Relaxed structures from a DFT study of anatase TiO2 with 1 P for Ti and 1 N for O in 8 formula units; lowest arrangement found, stress-free

They can include metastable forms, forms that only their symmetry keeps from distorting, and reference structures, such as a clean host or a free molecule. Many lattices were held, and may come from another functional. Learned potentials proposed many of the starting structures, and made any amorphous part.

A crystal, started in the anatase structure (1 N, 15 O, 1 P and 7 Ti atoms), loosely relaxed in PBEsol with the lattice free:
24
Lattice="3.8619 3.6764 -0.0418 3.8544 -3.6686 0.014 0.0346 0.0701 -9.7527" pbc="T T T"
O 3.878 1.973 -9.078
O 3.936 -2.898 -7.788
O 3.984 -0.288 -7.704
Ti 3.942 1.599 -7.285
P 4.411 -1.657 -7.015
N 2.138 2.029 -6.782
O 1.71 -1.544 -6.734
O 3.918 -1.664 -5.521
O 3.949 1.555 -5.055
Ti 1.956 -1.768 -4.897
Ti 2.193 1.89 -4.816
O 1.832 0.038 -4.394
O 6.106 0.081 -4.399
O 2.077 -1.75 -2.795
O 5.523 -1.74 -2.846
Ti 1.804 0.069 -2.382
Ti 5.803 0.092 -2.404
O 3.831 0.337 -2.059
O 3.83 3.521 -2.014
O 1.89 0.138 -0.428
O 5.775 0.108 -0.445
O 3.81 -1.689 -0.224
Ti 3.822 0.127 -0.236
Ti 3.817 -3.427 0

A crystal, started in the anatase structure (1 N, 15 O, 1 P and 7 Ti atoms), relaxed in PBEsol with the lattice free:
24
Lattice="3.8319 3.7036 -0.0118 3.8304 -3.7022 0.0387 -0.0337 0.0637 -9.6903" pbc="T T T"
O 3.733 -1.751 -9.028
O 3.867 0.653 -7.789
N 3.831 3.38 -7.763
Ti 3.831 -2.203 -7.254
P 4.204 1.968 -7.07
O 5.523 -1.81 -6.766
O 1.938 -1.743 -6.806
O 3.822 1.915 -5.527
O 3.724 -2.038 -5.137
Ti 5.602 -1.849 -4.924
Ti 1.934 -1.855 -4.72
O 1.927 0.011 -4.447
O 5.543 -0.027 -4.435
O 2.13 1.866 -2.891
O 5.581 1.861 -2.848
Ti 5.681 -0.037 -2.377
Ti 1.861 0.065 -2.393
O 3.821 -3.475 -2.058
O 3.817 -0.209 -2.023
O 5.72 0 -0.457
O 1.897 0.063 -0.469
O 3.833 1.879 -0.268
Ti 3.801 0.096 -0.074
Ti 3.8 3.654 -0.127

A crystal, started in the anatase structure (1 N, 15 O, 1 P and 7 Ti atoms), relaxed in r2SCAN+rVV10 with the lattice free:
24
Lattice="3.8321 3.6987 -0.0077 3.8303 -3.697 0.0379 -0.0377 0.0572 -9.6808" pbc="T T T"
O 3.712 -1.754 -9.023
O 3.854 0.657 -7.765
N 3.828 3.367 -7.751
Ti 3.817 -2.201 -7.246
P 4.203 1.966 -7.058
O 5.499 -1.786 -6.763
O 1.926 -1.745 -6.802
O 3.811 1.922 -5.526
O 3.715 -2.064 -5.122
Ti 5.601 -1.845 -4.923
Ti 5.761 1.844 -4.72
O 1.938 0.008 -4.448
O 5.513 -0.03 -4.429
O 2.155 1.862 -2.891
O 5.567 1.857 -2.838
Ti 5.689 -0.042 -2.369
Ti 1.872 0.066 -2.389
O 3.823 -3.457 -2.06
O 3.819 -0.234 -2.012
O 1.902 0.092 -0.464
O 5.725 -0.029 -0.45
O 3.876 1.871 -0.285
Ti 3.802 0.088 -0.066
Ti 3.804 3.639 -0.122

A crystal, started in the anatase structure (1 N, 15 O, 1 P and 7 Ti atoms), relaxed in LDA with the lattice free:
24
Lattice="3.7843 3.6658 -0.0022 3.7873 -3.669 0.0486 -0.0581 0.0641 -9.619" pbc="T T T"
O 3.651 -1.732 -8.961
O 3.768 0.623 -7.716
N 3.746 3.357 -7.691
Ti 3.755 -2.164 -7.188
P 4.094 1.943 -7.008
O 1.871 -1.736 -6.752
O 5.445 -1.779 -6.709
O 3.729 1.89 -5.465
O 3.644 -2.026 -5.107
Ti 5.508 -1.835 -4.866
Ti 5.649 1.821 -4.687
O 1.852 0.005 -4.41
O 5.416 -0.029 -4.377
O 2.157 1.848 -2.894
O 5.525 1.84 -2.803
Ti 1.888 0.062 -2.376
Ti 5.662 -0.037 -2.344
O 3.787 -3.432 -2.033
O 3.78 -0.222 -1.999
O 1.887 0.11 -0.461
O 5.666 -0.046 -0.439
O 3.858 1.86 -0.24
Ti 3.765 0.083 -0.059
Ti 3.767 3.625 -0.112
